Relaxed structures from a DFT study of an ordered monolayer of the phosphonic acid C12H27O3P (R-PO(OH)2 → RPO3H* + H*, R = dodecyl, H* on a surface anion) on bare wurtzite ZnO(10-10)

They can include metastable forms, forms that only their symmetry keeps from distorting, and reference structures, such as a clean host or a free molecule. Many lattices were held, and may come from another functional. Learned potentials proposed many of the starting structures, and made any amorphous part.

A slab (24 C, 54 H, 30 O, 2 P and 24 Zn atoms), relaxed in rev-vdW-DF2 with the first 24 atoms held:
134
Lattice="-6.4513 5.1962 0 -3.2257 -5.1962 0 0 0 48" pbc="T T F"
O -4.84 -3.225 1
O -8.066 1.972 1
O -4.84 1.972 1
Zn -8.07 0.163 1.344
Zn -4.844 0.163 1.344
Zn -1.618 0.163 1.344
Zn -3.227 -2.618 1.815
Zn -6.453 2.578 1.815
Zn -3.227 2.578 1.815
O -6.457 -0.655 1.964
O -3.231 -0.655 1.964
O -6.457 4.541 1.964
O -3.223 -3.256 3.765
O -6.449 1.941 3.765
O -3.223 1.941 3.765
Zn -6.452 -0.017 3.878
Zn -3.227 -0.017 3.878
Zn -6.452 5.179 3.878
Zn -4.836 -2.64 4.675
Zn -8.061 2.556 4.675
Zn -4.836 2.556 4.675
O -8.065 -0.666 4.758
O -4.839 -0.666 4.758
O -1.613 -0.666 4.758
O -4.835 -3.25 6.608
Zn -8.061 -0.014 6.64
Zn -4.815 -0.048 6.645
O -4.836 1.933 6.576
O -8.088 1.966 6.603
Zn -1.637 -0.04 6.656
Zn -6.447 2.578 7.531
Zn -3.238 -2.656 7.636
O -6.444 -0.69 7.56
Zn -3.237 2.514 7.585
O -6.45 4.565 7.59
O -3.234 -0.659 7.667
Zn -6.374 0.019 9.373
O -6.404 1.966 9.394
Zn -0.072 -0.065 9.484
O -3.258 1.928 9.485
O -3.261 -3.267 9.552
Zn -3.184 -0.057 9.578
O -8.01 -0.605 10.312
Zn -4.863 -2.726 10.548
O -1.602 -0.773 10.456
O -4.865 -0.703 10.489
Zn -8.014 2.462 10.5
Zn -4.809 2.57 10.482
H -7.975 -0.157 11.212
H -5.073 -0.354 11.44
H -1.498 -0.518 11.787
O -7.743 1.333 12.108
O -5.579 2.687 12.225
O -5.528 -3.226 12.284
O -5.557 0.215 12.838
O -1.433 -0.364 12.875
P -6.379 1.533 12.863
P -2.082 0.948 13.407
H -4.28 0.421 13.586
H -3.299 -3.314 14.148
O -3.421 0.628 14.153
H -5.684 3.914 14.496
C -6.727 2.029 14.569
H -7.724 2.499 14.56
C -4.225 -3.603 14.679
H -5.175 -1.65 14.784
H -4.691 2.586 15.107
C -5.705 3.02 15.144
H -6.796 1.113 15.182
H -3.961 -4.445 15.344
C -4.799 -2.425 15.477
H -2.886 -1.487 15.782
H -5.666 -2.772 16.068
C -3.738 -1.824 16.4
H -8.466 0.224 16.473
H -4.647 0.13 16.571
C -6.046 3.419 16.58
H -7.101 3.755 16.631
H -7.307 -0.985 17.032
H -3.345 -2.615 17.071
C -8.366 -0.671 17.118
C -4.224 -0.643 17.24
H -5.984 2.532 17.24
H -2.274 0.271 17.394
H -5.045 -0.97 17.908
C -3.095 -0.035 18.074
H -3.893 1.969 18.269
H -8.081 1.796 18.447
C -8.667 -0.284 18.565
H -2.665 -0.818 18.731
H -0.066 -0.044 18.666
H -6.763 0.702 18.87
C -3.505 1.166 18.926
H -4.727 -3.232 19.105
C -7.837 0.902 19.055
H -5.266 4.039 19.222
H -4.345 0.881 19.59
C -2.35 1.707 19.77
H -6.247 -1.439 19.953
H -1.182 -1.854 20.448
H -1.979 0.899 20.433
C -8.043 1.218 20.535
C -5.931 -2.267 20.617
H -2.67 -3.835 20.735
H -6.205 2.346 20.729
H -3.887 -1.604 20.854
C -7.274 2.453 21.002
H -7.739 0.343 21.14
H -3.582 2.697 21.254
C -4.77 -1.8 21.496
H -5.36 0.278 21.653
H -4.475 -2.626 22.174
C -5.067 -0.551 22.326
H -0.646 -0.348 22.434
H -3.005 0.056 22.518
C -7.389 2.704 22.504
H -5.61 3.93 22.667
H -2.006 -2.435 22.783
H -5.943 -0.739 22.98
C -6.676 3.973 22.968
H -6.982 1.832 23.051
C -3.876 -0.113 23.18
H -4.395 2 23.365
H -3.591 -0.944 23.85
C -4.138 1.143 24.01
H -3.312 -4.016 24.421
C -6.766 4.207 24.476
H -3.253 1.426 24.604
H -8.239 0.299 24.655
H -4.977 0.991 24.709
H -1.378 -0.972 24.778
C -9.31 0.305 24.918
H -6.314 3.347 25.004
H -9.389 0.458 26.006

A slab (24 C, 54 H, 30 O, 2 P and 24 Zn atoms), relaxed in rev-vdW-DF2 with the first 24 atoms held:
134
Lattice="9.677 0 0 0 5.1962 0 0 0 48" pbc="T T F"
O 1.611 1.972 1
O 4.837 1.972 1
O 8.062 1.972 1
Zn 1.607 0.163 1.344
Zn 4.833 0.163 1.344
Zn 8.059 0.163 1.344
Zn 3.224 2.578 1.815
Zn 6.45 2.578 1.815
Zn 9.676 2.578 1.815
O 3.22 4.541 1.964
O 6.446 4.541 1.964
O 9.671 4.541 1.964
O 0.003 1.941 3.765
O 3.228 1.941 3.765
O 6.454 1.941 3.765
Zn -0.001 5.179 3.878
Zn 3.225 5.179 3.878
Zn 6.45 5.179 3.878
Zn 1.616 2.556 4.675
Zn 4.841 2.556 4.675
Zn 8.067 2.556 4.675
O 1.612 4.53 4.758
O 4.838 4.53 4.758
O 8.064 4.53 4.758
O 4.831 1.944 6.581
O 8.061 1.944 6.593
O 1.622 1.956 6.617
Zn 1.634 5.167 6.647
Zn 4.84 5.162 6.644
Zn 8.064 5.16 6.638
Zn 3.251 2.544 7.615
Zn 6.438 2.518 7.603
Zn 9.664 2.531 7.596
O 0.01 4.526 7.582
O 3.237 4.543 7.635
O 6.455 4.514 7.583
Zn 6.467 5.165 9.429
Zn 9.662 5.162 9.43
Zn 3.265 0.004 9.491
O 6.376 1.921 9.462
O 9.616 1.933 9.505
O 3.284 1.969 9.513
O 1.603 4.442 10.379
O 8.09 4.426 10.389
Zn 1.605 2.44 10.462
O 4.871 4.611 10.476
Zn 7.955 2.422 10.593
Zn 4.796 2.589 10.764
H 1.623 4.958 11.25
H 8.056 4.953 11.268
H 5.046 4.948 11.416
O 1.607 1.194 12.038
O 6.321 2.779 12.089
O 8.046 1.028 12.201
O 3.432 2.893 12.346
O 5.612 0.445 12.879
P 6.725 1.508 12.895
P 2.533 1.897 13.082
H 4.295 0.647 13.537
H 0.82 3.406 13.606
O 3.341 0.846 13.924
C 1.397 2.692 14.226
H 0.683 1.905 14.533
H 8.014 2.674 14.478
H 5.598 3.603 14.454
C 7.103 2.056 14.576
H 2.777 4.108 15.109
H 7.37 1.179 15.194
C 5.977 2.891 15.208
C 1.985 3.416 15.436
H 0.382 4.854 15.414
H 5.129 2.237 15.481
H 2.448 2.685 16.124
H 4.978 0.043 16.228
C 0.888 4.202 16.156
H 7.325 4.292 16.15
C 6.452 3.672 16.436
H 0.109 3.504 16.522
H 2.168 0.557 16.941
C 5.365 4.572 17.024
H 9.428 1.28 17.178
H 6.82 2.975 17.214
H 4.503 3.953 17.338
C 1.383 5.066 17.31
H 6.709 0.833 17.895
C 0.254 0.671 17.956
H 4.373 1.788 17.976
H 1.87 4.429 18.075
C 5.842 0.218 18.207
H 9.159 5.171 18.339
H 1.486 2.284 18.703
C 4.753 1.126 18.779
H 8.741 2.973 18.931
H 6.22 4.747 19.007
H 3.889 0.509 19.092
C 0.716 1.586 19.086
C 9.25 2.38 19.717
H 6.079 2.599 19.65
H 3.737 3.537 19.726
H 1.218 0.983 19.868
C 5.217 1.977 19.96
H 8.487 1.678 20.106
C 4.118 2.874 20.528
H 0.786 4.015 20.45
H 8.038 4.682 20.691
H 5.597 1.314 20.761
H 3.257 2.25 20.834
C 0.026 3.31 20.839
H 5.427 4.355 21.408
H 3.088 0.087 21.486
C 8.555 4.092 21.474
H 0.54 2.717 21.621
C 4.571 3.724 21.714
H 7.8 3.383 21.864
H 0.067 0.549 22.208
C 3.464 4.611 22.283
H 7.32 1.179 22.46
H 4.956 3.062 22.515
H 2.602 3.983 22.577
C 8.999 5.026 22.598
C 7.84 0.59 23.24
H 4.764 0.886 23.185
H 2.381 1.795 23.266
H 9.527 4.439 23.376
C 3.908 0.253 23.482
H 7.096 5.06 23.618
C 2.789 1.128 24.045
H 9.029 2.243 24.024
H 4.289 4.776 24.273
H 1.954 0.513 24.419
C 8.279 1.515 24.375
H 7.431 2.082 24.791
H 3.141 1.76 24.876
H 8.736 0.941 25.198

A slab (24 O and 24 Zn atoms), relaxed in rev-vdW-DF2 with the first 24 atoms held:
48
Lattice="9.677 0 0 0 5.1962 0 0 0 48" pbc="T T F"
O 1.611 1.972 1
O 4.837 1.972 1
O 8.062 1.972 1
Zn 1.607 0.163 1.344
Zn 4.833 0.163 1.344
Zn 8.059 0.163 1.344
Zn 3.224 2.578 1.815
Zn 6.45 2.578 1.815
Zn 9.676 2.578 1.815
O 3.22 4.541 1.964
O 6.446 4.541 1.964
O 9.672 4.541 1.964
O 0.003 1.941 3.765
O 3.228 1.941 3.765
O 6.454 1.941 3.765
Zn -0.001 5.179 3.878
Zn 3.225 5.179 3.878
Zn 6.45 5.179 3.878
Zn 1.616 2.556 4.675
Zn 4.841 2.556 4.675
Zn 8.067 2.556 4.675
O 1.612 4.53 4.758
O 4.838 4.53 4.758
O 8.064 4.53 4.758
O 1.614 1.934 6.586
O 4.84 1.933 6.586
O 8.066 1.934 6.586
Zn 1.616 5.141 6.675
Zn 4.842 5.14 6.676
Zn 8.067 5.142 6.675
Zn 0.002 2.565 7.517
Zn 3.227 2.566 7.516
Zn 6.453 2.565 7.516
O 0.003 4.54 7.635
O 3.229 4.54 7.635
O 6.454 4.54 7.636
O 0.002 1.931 9.449
O 3.228 1.93 9.449
O 6.454 1.93 9.449
Zn 0.002 5.154 9.609
Zn 3.228 5.152 9.61
Zn 6.454 5.152 9.611
Zn 1.616 2.741 10.134
Zn 4.841 2.74 10.133
Zn 8.066 2.742 10.134
O 1.615 4.565 10.485
O 4.841 4.564 10.486
O 8.067 4.566 10.487

A slab (24 C, 54 H, 30 O, 2 P and 24 Zn atoms), relaxed in rev-vdW-DF2 with the first 24 atoms held:
134
Lattice="9.677 0 0 0 5.1962 0 0 0 48" pbc="T T F"
O 1.611 1.972 1
O 4.837 1.972 1
O 8.062 1.972 1
Zn 1.607 0.163 1.344
Zn 4.833 0.163 1.344
Zn 8.059 0.163 1.344
Zn 3.224 2.578 1.815
Zn 6.45 2.578 1.815
Zn 9.676 2.578 1.815
O 3.22 4.541 1.964
O 6.446 4.541 1.964
O 9.671 4.541 1.964
O 0.003 1.941 3.765
O 3.228 1.941 3.765
O 6.454 1.941 3.765
Zn -0.001 5.179 3.878
Zn 3.225 5.179 3.878
Zn 6.45 5.179 3.878
Zn 1.616 2.556 4.675
Zn 4.841 2.556 4.675
Zn 8.067 2.556 4.675
O 1.612 4.53 4.758
O 4.838 4.53 4.758
O 8.064 4.53 4.758
O 4.848 1.941 6.59
O 1.637 1.956 6.603
O 8.06 1.955 6.607
Zn 1.611 5.169 6.64
Zn 4.839 5.158 6.642
Zn 8.057 5.168 6.645
Zn 3.256 2.54 7.622
Zn 6.435 2.522 7.613
Zn 0.016 2.562 7.562
O 3.224 4.531 7.575
O 6.452 4.518 7.607
O 9.667 4.552 7.6
Zn 3.154 5.172 9.44
O 3.323 1.941 9.506
O 6.434 1.918 9.515
O 0.047 1.968 9.467
Zn 6.406 5.15 9.457
Zn 0.077 5.185 9.473
Zn 8.096 2.494 10.43
O 4.789 4.434 10.364
O 1.608 4.527 10.423
O 8.076 4.515 10.417
Zn 1.676 2.57 10.452
Zn 4.885 2.429 10.762
H 4.677 4.905 11.244
H 8.055 4.987 11.293
H 1.763 4.747 11.84
O 8.116 1.48 12.137
O 4.205 0.98 12.22
O 2.013 2.276 12.361
O 6.138 3.07 12.351
P 2.812 1.115 12.943
O 2.011 4.974 12.857
P 7.094 2.144 13.104
H 5.469 0.789 13.316
H 8.451 3.907 13.833
O 6.297 0.992 13.863
H 0.003 1.674 14.271
C 8.012 3.044 14.367
H 4.334 4.639 14.626
C 3.173 1.292 14.702
H 3.965 2.056 14.795
C 9.119 2.224 15.049
H 7.289 3.457 15.093
H 2.28 1.681 15.215
C 3.621 5.144 15.305
H 2.746 4.473 15.361
H 0.162 2.933 15.497
H 7.902 0.547 15.714
H 0.643 5.119 15.963
C 8.636 1.258 16.134
H 5.413 3.444 16.53
H 5.15 0.75 16.606
C 4.273 0.08 16.68
C 0.125 0.493 16.758
H 8.099 1.825 16.92
H 0.87 1.217 17.145
C 4.708 3.921 17.241
H 3.832 3.246 17.293
H 3.567 0.564 17.384
H 8.683 3.992 17.522
H 1.467 3.455 17.658
C 9.418 4.736 17.889
H 6.518 2.18 18.457
C 0.96 4.017 18.468
C 5.363 4.004 18.619
H 6.236 4.684 18.571
H 8.904 0.102 18.693
H 1.695 4.773 18.81
H 4.933 1.964 19.206
C 5.805 2.646 19.166
H 9.612 2.29 19.289
H 4.654 4.471 19.331
H 2.42 1.841 19.362
C 0.654 3.065 19.623
C 1.912 2.395 20.178
H 7.644 0.934 20.419
H 0.145 3.62 20.436
C 6.447 2.732 20.549
H 2.628 3.178 20.498
H 7.31 3.424 20.512
H 0.958 0.642 21.019
H 3.462 0.286 21.113
H 6.043 0.684 21.124
C 6.9 1.383 21.107
C 1.648 1.445 21.346
H 5.725 3.191 21.253
C 2.923 0.824 21.918
H 3.605 1.632 22.25
H 1.116 1.991 22.15
H 8.733 4.899 22.369
C 7.507 1.48 22.507
H 8.351 2.196 22.491
H 2.014 4.24 22.741
H 4.531 3.939 22.921
C 7.986 0.14 23.062
H 7.141 4.623 23.083
C 2.667 5.065 23.084
H 6.757 1.914 23.199
C 3.953 4.493 23.68
H 2.099 0.4 23.869
H 4.603 0.102 24.063
H 9.452 0.944 24.431
H 0.127 3.622 24.35
C 8.599 0.242 24.459
H 3.747 3.803 24.513
C 9.056 4.089 25.012
H 7.858 0.692 25.147
H 8.209 3.389 25.096
H 9.509 4.191 26.01

A slab (24 O and 24 Zn atoms), relaxed in rev-vdW-DF2 with the first 24 atoms held:
48
Lattice="-6.4513 5.1962 0 -3.2257 -5.1962 0 0 0 48" pbc="T T F"
O -4.84 -3.225 1
O -8.066 1.972 1
O -4.84 1.972 1
Zn -8.07 0.163 1.344
Zn -4.844 0.163 1.344
Zn -1.618 0.163 1.344
Zn -3.227 -2.618 1.815
Zn -6.453 2.578 1.815
Zn -3.227 2.578 1.815
O -6.457 -0.655 1.964
O -3.231 -0.655 1.964
O -6.457 4.541 1.964
O -3.223 -3.256 3.765
O -6.449 1.941 3.765
O -3.223 1.941 3.765
Zn -6.452 -0.017 3.878
Zn -3.227 -0.017 3.878
Zn -6.452 5.179 3.878
Zn -4.836 -2.64 4.675
Zn -8.061 2.556 4.675
Zn -4.836 2.556 4.675
O -8.065 -0.666 4.758
O -4.839 -0.666 4.758
O -1.613 -0.666 4.758
O -4.844 -3.263 6.586
O -8.069 1.934 6.586
O -4.843 1.932 6.585
Zn -8.07 -0.054 6.673
Zn -4.844 -0.055 6.673
Zn -1.619 -0.055 6.674
Zn -3.231 -2.63 7.515
Zn -6.455 2.566 7.514
Zn -3.231 2.565 7.514
O -6.457 -0.656 7.631
O -3.231 -0.656 7.632
O -6.457 4.541 7.63
O -3.236 -3.264 9.446
O -6.457 1.937 9.447
O -3.235 1.934 9.447
Zn -6.456 -0.036 9.603
Zn -3.232 -0.039 9.607
Zn -6.461 5.155 9.603
Zn -4.848 -2.45 10.131
Zn -1.623 -2.454 10.13
Zn -4.846 2.751 10.132
O -8.07 -0.62 10.479
O -4.846 -0.626 10.48
O -1.62 -0.629 10.48

A slab (12 C, 27 H, 19 O, 1 P and 16 Zn atoms), relaxed in rev-vdW-DF2 with the first 16 atoms held:
75
Lattice="6.4513 0 0 0 5.1962 0 0 0 48" pbc="T T F"
O 1.611 1.972 1
O 4.837 1.972 1
Zn 1.607 0.163 1.344
Zn 4.833 0.163 1.344
Zn 3.224 2.578 1.815
Zn 6.45 2.578 1.815
O 3.22 4.541 1.964
O 6.446 4.541 1.964
O 0.003 1.941 3.765
O 3.228 1.941 3.765
Zn 3.225 5.179 3.878
Zn 6.45 5.179 3.878
Zn 1.616 2.556 4.675
Zn 4.841 2.556 4.675
O 1.612 4.53 4.758
O 4.838 4.53 4.758
O 1.589 1.944 6.593
O 4.871 1.943 6.592
Zn 1.579 5.158 6.65
Zn 4.881 5.157 6.65
Zn 3.231 2.525 7.535
O 3.23 4.513 7.525
Zn 0.003 2.549 7.629
O 0.005 4.548 7.698
O 3.234 1.911 9.405
Zn 3.237 5.143 9.363
O 0.001 1.947 9.532
Zn 0.005 5.172 9.611
O 1.668 4.473 10.425
O 4.8 4.479 10.429
Zn 1.646 2.453 10.514
Zn 4.816 2.462 10.525
H 2.051 4.73 11.353
H 4.4 4.738 11.363
O 1.908 1.972 12.33
O 4.51 2.033 12.35
O 3.258 5.025 12.367
P 3.223 1.309 12.83
C 3.17 1.462 14.627
H 5.238 4.599 14.573
H 2.765 2.476 14.798
H 5.271 1.901 14.854
H 2.412 0.745 14.988
C 4.501 1.299 15.366
C 5.007 5.064 15.551
H 0.594 3.113 15.915
H 0.592 0.446 15.969
H 4.208 4.444 16.006
H 4.378 1.748 16.369
C 6.242 5.055 16.456
C 0.328 3.675 16.831
H 5.977 3.092 17.323
H 2.364 4.279 17.257
H 6.003 0.409 17.388
H 2.288 1.755 17.36
C 1.537 3.745 17.765
C 2.034 2.379 18.237
H 1.282 4.364 18.647
H 4.075 0.536 18.654
H 4.042 3.055 18.676
H 1.211 1.846 18.752
C 3.243 2.464 19.168
C 3.802 1.099 19.568
H 5.825 4.448 19.936
H 5.811 1.776 20.011
H 3.007 0.504 20.056
H 2.967 3.033 20.077
C 5.016 1.175 20.494
C 5.574 4.996 20.864
H 1.159 0.451 21.298
H 4.744 1.722 21.418
H 4.781 4.403 21.356
C 0.35 5.064 21.77
H 0.747 4.059 21.992
H 0.11 0.354 22.73

A slab (12 C, 27 H, 19 O, 1 P and 16 Zn atoms), relaxed in rev-vdW-DF2 with the first 16 atoms held:
75
Lattice="6.4513 0 0 0 5.1962 0 0 0 48" pbc="T T F"
O 1.611 1.972 1
O 4.837 1.972 1
Zn 1.607 0.163 1.344
Zn 4.833 0.163 1.344
Zn 3.224 2.578 1.815
Zn 6.45 2.578 1.815
O 3.22 4.541 1.964
O 6.446 4.541 1.964
O 0.003 1.941 3.765
O 3.228 1.941 3.765
Zn 3.225 5.179 3.878
Zn 6.45 5.179 3.878
Zn 1.616 2.556 4.675
Zn 4.841 2.556 4.675
O 1.612 4.53 4.758
O 4.838 4.53 4.758
O 1.588 1.947 6.597
O 4.87 1.946 6.596
Zn 1.578 5.161 6.646
Zn 4.881 5.161 6.646
Zn 3.229 2.525 7.544
O 3.229 4.513 7.514
Zn 0.003 2.551 7.636
O 0.004 4.548 7.687
Zn 3.236 5.145 9.348
O 3.23 1.912 9.419
O 0.002 1.951 9.545
Zn 0.008 5.176 9.595
O 1.663 4.471 10.403
O 4.807 4.476 10.402
Zn 1.644 2.457 10.534
Zn 4.815 2.465 10.538
H 2.066 4.742 11.325
H 4.396 4.749 11.328
O 3.25 5.053 12.286
O 1.91 2.008 12.37
O 4.503 2.063 12.376
P 3.221 1.312 12.827
H 0.881 2.961 14.547
C 3.246 1.215 14.626
H 2.61 0.353 14.889
H 4.285 0.931 14.872
H 3.286 3.359 14.978
C 2.817 2.459 15.413
C 1.301 2.651 15.521
H 0.827 1.678 15.763
H 5.425 4.179 15.871
H 3.226 2.365 16.435
H 1.397 4.64 16.383
C 0.939 3.66 16.612
C 5.891 3.846 16.818
H 5.432 2.866 17.054
H 3.568 0.145 17.288
H 1.395 3.338 17.569
H 6.005 0.629 17.687
C 5.569 4.838 17.936
C 4.076 4.999 18.209
H 3.636 4.01 18.444
H 1.826 1.368 18.617
H 6.076 4.516 18.866
H 4.261 1.747 19.142
C 3.77 0.775 19.347
C 2.276 1 19.56
H 1.783 0.03 19.766
H 0.046 2.582 19.885
H 4.226 0.399 20.284
H 2.468 2.945 20.492
C 1.956 1.982 20.687
C 0.456 2.229 20.85
H 6.401 1.268 21.055
H 2.375 1.602 21.639
H 0.594 4.208 21.76
C 0.117 3.232 21.951
H 5.481 3.399 22.026
H 0.471 2.879 22.934

A slab (12 C, 27 H, 19 O, 1 P and 16 Zn atoms), relaxed in rev-vdW-DF2 with the first 16 atoms held:
75
Lattice="6.4513 0 0 0 5.1962 0 0 0 48" pbc="T T F"
O 1.611 1.972 1
O 4.837 1.972 1
Zn 1.607 0.163 1.344
Zn 4.833 0.163 1.344
Zn 3.224 2.578 1.815
Zn 6.45 2.578 1.815
O 3.22 4.541 1.964
O 6.446 4.541 1.964
O 0.003 1.941 3.765
O 3.228 1.941 3.765
Zn 3.225 5.179 3.878
Zn 6.45 5.179 3.878
Zn 1.616 2.556 4.675
Zn 4.841 2.556 4.675
O 1.612 4.53 4.758
O 4.838 4.53 4.758
O 1.587 1.956 6.606
O 4.864 1.953 6.598
Zn 1.578 5.169 6.643
Zn 4.875 5.168 6.64
O 3.228 4.521 7.512
Zn 3.23 2.534 7.558
Zn 6.445 2.559 7.641
O 0 4.555 7.673
Zn 3.241 5.161 9.342
O 3.244 1.927 9.438
O 6.431 1.965 9.555
Zn 6.447 5.192 9.573
O 1.65 4.488 10.37
O 4.811 4.479 10.398
Zn 1.636 2.481 10.514
Zn 4.814 2.475 10.599
H 2.057 4.774 11.287
H 4.393 4.785 11.308
O 3.228 5.122 12.211
O 1.895 2.081 12.364
O 4.486 2.106 12.461
P 3.183 1.349 12.83
H 1.772 4.6 14.162
H 0.868 0.844 14.642
C 3.02 1.112 14.614
C 1.77 0.249 14.874
H 3.936 0.596 14.954
H 2.971 2.089 15.126
H 0.527 3.155 15.613
H 5.981 4.497 16.174
C 1.661 4.868 16.285
C 0.455 3.93 16.401
H 2.586 4.306 16.528
H 1.589 0.482 17.037
H 5.682 1.525 17.032
H 4.642 2.841 17.588
C 5.574 2.29 17.826
C 0.31 3.253 17.763
H 1.242 2.701 18
H 4.346 5.062 18.453
H 0.206 4.021 18.554
H 3.303 1.183 19
C 4.236 0.635 19.242
C 5.421 1.599 19.18
H 6.353 1.049 19.417
H 3.002 3.411 19.885
H 5.313 2.364 19.973
H 1.964 4.739 20.41
C 4.081 5.147 20.6
C 2.892 4.189 20.665
H 5.012 4.594 20.838
H 1.61 1.78 21.314
H 3.977 0.72 21.389
H 0.58 3.113 21.881
C 2.719 3.519 22.028
C 1.521 2.571 22.077
H 3.644 2.968 22.281
H 2.609 4.3 22.804
H 1.426 2.081 23.059

A slab (16 O and 16 Zn atoms), relaxed in rev-vdW-DF2 with the first 16 atoms held:
32
Lattice="6.4513 0 0 0 5.1962 0 0 0 48" pbc="T T F"
O 1.611 1.972 1
O 4.837 1.972 1
Zn 1.607 0.163 1.344
Zn 4.833 0.163 1.344
Zn 3.224 2.578 1.815
Zn 6.45 2.578 1.815
O 3.22 4.541 1.964
O 6.446 4.541 1.964
O 0.003 1.941 3.765
O 3.228 1.941 3.765
Zn 3.225 5.179 3.878
Zn 6.45 5.179 3.878
Zn 1.616 2.556 4.675
Zn 4.841 2.556 4.675
O 1.612 4.53 4.758
O 4.838 4.53 4.758
O 1.614 1.933 6.586
O 4.84 1.933 6.586
Zn 1.613 5.14 6.674
Zn 4.84 5.14 6.674
Zn 0.002 2.564 7.516
Zn 3.227 2.563 7.515
O 0.001 4.539 7.634
O 3.227 4.539 7.632
O 0.002 1.928 9.448
O 3.228 1.928 9.446
Zn 0.002 5.149 9.61
Zn 3.227 5.149 9.606
Zn 1.616 2.739 10.131
Zn 4.841 2.74 10.13
O 1.615 4.564 10.484
O 4.839 4.564 10.484

A slab (24 C, 54 H, 46 O, 2 P and 40 Zn atoms), relaxed in rev-vdW-DF2 with the first 40 atoms held:
166
Lattice="3.2257 10.3924 0 -6.4513 5.1962 0 0 0 48" pbc="T T F"
O -1.615 1.972 1
O -4.84 7.168 1
O -1.615 7.168 1
O 1.611 7.168 1
O -1.615 12.364 1
Zn -4.844 5.359 1.344
Zn -1.618 5.359 1.344
Zn 1.607 5.359 1.344
Zn -1.618 10.555 1.344
Zn 1.607 10.555 1.344
Zn -0.001 2.578 1.815
Zn -3.227 7.774 1.815
Zn -0.001 7.774 1.815
Zn -3.227 12.97 1.815
Zn -0.001 12.97 1.815
O -3.231 4.541 1.964
O -0.005 4.541 1.964
O -3.231 9.737 1.964
O -0.005 9.737 1.964
O -3.231 14.933 1.964
O 0.003 1.941 3.765
O -3.223 7.137 3.765
O 0.003 7.137 3.765
O -3.223 12.333 3.765
O 0.003 12.333 3.765
Zn -3.227 5.179 3.878
Zn -0.001 5.179 3.878
Zn -3.227 10.376 3.878
Zn -0.001 10.376 3.878
Zn -3.227 15.572 3.878
Zn -1.61 2.556 4.675
Zn -4.836 7.752 4.675
Zn -1.61 7.752 4.675
Zn 1.616 7.752 4.675
Zn -1.61 12.948 4.675
O -4.839 4.53 4.758
O -1.613 4.53 4.758
O -4.839 9.726 4.758
O -1.613 9.726 4.758
O 1.612 9.726 4.758
O -1.619 1.949 6.619
Zn 1.588 5.181 6.64
O -4.84 7.132 6.576
O -1.581 7.132 6.592
O 1.6 7.158 6.593
Zn -1.604 10.356 6.649
O -1.629 12.336 6.585
Zn -1.603 5.145 6.659
Zn -4.838 5.151 6.651
Zn 1.59 10.348 6.663
Zn -3.214 7.743 7.518
Zn 0.024 2.54 7.567
O -3.229 4.512 7.595
O 0.011 4.528 7.633
Zn 0.011 7.757 7.618
O -3.241 9.729 7.565
Zn -0.036 12.916 7.579
Zn -3.238 12.958 7.574
O -3.227 14.946 7.604
O -0.021 9.75 7.652
O -3.238 7.152 9.389
Zn -3.236 10.38 9.404
O -3.224 12.333 9.438
O 0.037 1.912 9.496
Zn -3.155 5.183 9.468
Zn -0.069 5.173 9.534
O 0.039 7.14 9.513
Zn 3.123 10.306 9.512
O -0.069 12.298 9.515
Zn 0.049 10.299 9.598
Zn -1.627 2.657 10.131
O -4.825 4.529 10.401
O -1.632 4.502 10.439
Zn -1.614 7.648 10.426
O -4.839 9.676 10.44
O -1.671 9.673 10.425
Zn -4.802 7.677 10.499
O 1.613 9.693 10.493
Zn -1.661 12.897 10.529
Zn 1.644 7.784 10.584
H -4.794 5.001 11.276
H -4.771 10.208 11.289
H -1.91 9.893 11.402
O -4.463 6.649 12.127
O 1.93 6.591 12.114
O -1.909 7.085 12.231
O -2.082 12.604 12.381
O -2.706 10.153 12.752
P -3.167 11.619 12.89
P -3.193 6.823 13.017
H -3.176 4.494 13.21
H -3.142 8.903 13.62
H -0.847 5.372 13.91
C -3.013 5.298 13.952
O -3.423 8.005 14.04
H -1.539 2.99 14.192
C -1.646 5.103 14.624
C -3.485 12.02 14.625
H -3.868 13.056 14.633
H -3.842 5.231 14.678
H -1.459 10.032 14.766
H -4.319 11.37 14.95
C -1.461 3.652 15.079
H 0.708 3.692 15.143
H 0.038 1.297 15.236
H -1.442 12.489 15.198
H -1.548 5.79 15.484
C -2.278 11.867 15.567
H -2.297 3.363 15.745
C -1.821 10.416 15.734
C -0.134 3.381 15.79
H -0.025 8.36 15.878
H -2.696 9.792 15.999
C 0.039 1.905 16.163
H -4.258 7.111 16.37
H -5.068 4.693 16.468
H 0.168 10.794 16.51
H -2.562 12.279 16.553
H -0.842 1.572 16.746
H -0.074 4.003 16.704
C -0.727 10.198 16.776
C -0.349 8.718 16.875
C -5.142 6.805 16.962
H 1.224 6.468 17.071
H -1.261 8.136 17.119
C -5.012 5.335 17.371
H -2.852 5.341 17.521
H -3.599 2.931 17.603
H 1.682 8.897 17.609
H -1.062 10.563 17.766
H -5.129 7.436 17.872
C 0.736 8.402 17.904
H -5.882 5.049 17.994
C -3.721 5.027 18.133
C 0.971 6.899 18.059
H -3.833 9.872 18.099
H 0.023 6.413 18.364
C -3.562 3.555 18.516
H -1.403 3.602 18.67
H 1.133 11.582 18.697
H -3.447 12.255 18.793
H 0.457 8.835 18.884
H -3.685 5.647 19.049
H -2.474 8.006 19.058
C -4.118 10.222 19.11
C -4.384 11.727 19.059
H -1.202 13.633 19.132
C -2.267 3.263 19.276
H 1.39 4.498 19.358
C -2.084 1.785 19.627
H 0.088 1.833 19.829
H -2.098 10.355 19.882
H 1.786 6.894 20.066
C -2.756 8.303 20.085
C -3.035 9.807 20.106
H -2.242 3.867 20.205
H 0.271 11.832 20.216
H -3.694 7.761 20.308
C -0.796 1.504 20.401
H 2.55 10.821 20.611
H -0.718 8.39 20.862
H -1.472 6.784 20.994
C -1.667 7.866 21.064
H -3.332 10.113 21.127
H -0.785 2.038 21.365
H -1.954 8.09 22.104
